Relaxed point defects in KPd2Se3 (P-3m1)

Each is one defect in a periodic cell, named by the atoms that it adds and removes. Nearby atoms may have rearranged, and its site needn't be the most stable one. Unless it was free, the lattice is the bulk crystal's, which may come from another functional.

One Se vacancy (K12Pd24Se35), relaxed in r2SCAN:
71
Lattice="0 12.728 0 11.0227 -19.0919 0 0 -12.728 -13.2551" pbc="T T T"
Pd 3.689 -19.096 -13.254
Pd 0.011 -12.738 -13.254
Pd 7.362 -25.464 -13.249
Pd 9.199 -22.284 -13.247
Pd 5.527 -15.917 -13.247
Se 9.239 -24.387 -11.964
Se 5.565 -18.018 -11.969
Se 9.159 -18.019 -11.971
Se 7.368 -14.9 -11.964
Se 1.884 -11.651 -11.976
Se 5.484 -11.651 -11.973
Se 3.684 -8.534 -11.976
Se 1.813 -5.286 -11.971
Se 0.016 -2.174 -11.969
K 11.014 -27.572 -10.673
K 7.343 -21.228 -10.638
K 3.685 -14.837 -10.638
K 7.368 -16.965 -9.2
K 3.673 -10.606 -9.237
K 0.004 -4.262 -9.2
Se 9.114 -20.156 -7.923
Se 10.982 -16.819 -7.944
Se 5.543 -13.82 -7.948
Se 7.392 -10.618 -7.948
Se 1.686 -7.465 -7.944
Se 5.519 -7.461 -7.911
Se 3.641 -4.178 -7.923
Se 1.872 -1.049 -7.911
Pd 10.992 -19.024 -6.675
Pd 3.723 -12.732 -6.659
Pd 5.54 -9.586 -6.659
Pd 1.831 -9.543 -6.662
Pd 3.6 -6.371 -6.675
Pd 9.182 -22.271 -6.639
Pd 5.507 -15.908 -6.639
Pd 9.237 -15.703 -6.595
Pd 10.869 -12.876 -6.595
Pd 7.424 -12.772 -6.619
Pd 7.304 -6.338 -6.65
Pd 1.792 -3.156 -6.65
Se 9.105 -17.888 -5.453
Se 1.672 -5.305 -5.453
Se 10.991 -21.192 -5.367
Se 7.36 -14.867 -5.356
Se 9.207 -11.668 -5.356
Se 3.682 -8.544 -5.397
Se 5.477 -5.287 -5.367
Se 1.892 1.083 -5.397
Se 5.477 -11.647 -5.333
K 7.317 -8.516 -4.045
K 3.685 -2.079 -4.045
K 0.06 4.208 -3.985
K 11.012 -10.599 -2.629
K 7.337 -4.237 -2.629
K 3.672 2.123 -2.612
Se 9.235 -13.817 -1.28
Se 7.363 -10.572 -1.277
Se 5.561 -7.452 -1.283
Se 9.159 -7.461 -1.281
Se 3.693 -4.202 -1.281
Se 1.885 -1.09 -1.283
Se 5.489 -1.091 -1.277
Se 0.009 2.152 -1.281
Se 1.815 5.28 -1.281
Pd 9.195 -15.921 -0.002
Pd 5.522 -9.552 -0.002
Pd 7.361 -6.372 0
Pd 1.85 -3.189 0
Pd 3.685 -0.006 -0.002
Pd 1.847 3.176 -0.002
Pd 0.014 6.361 -0.002
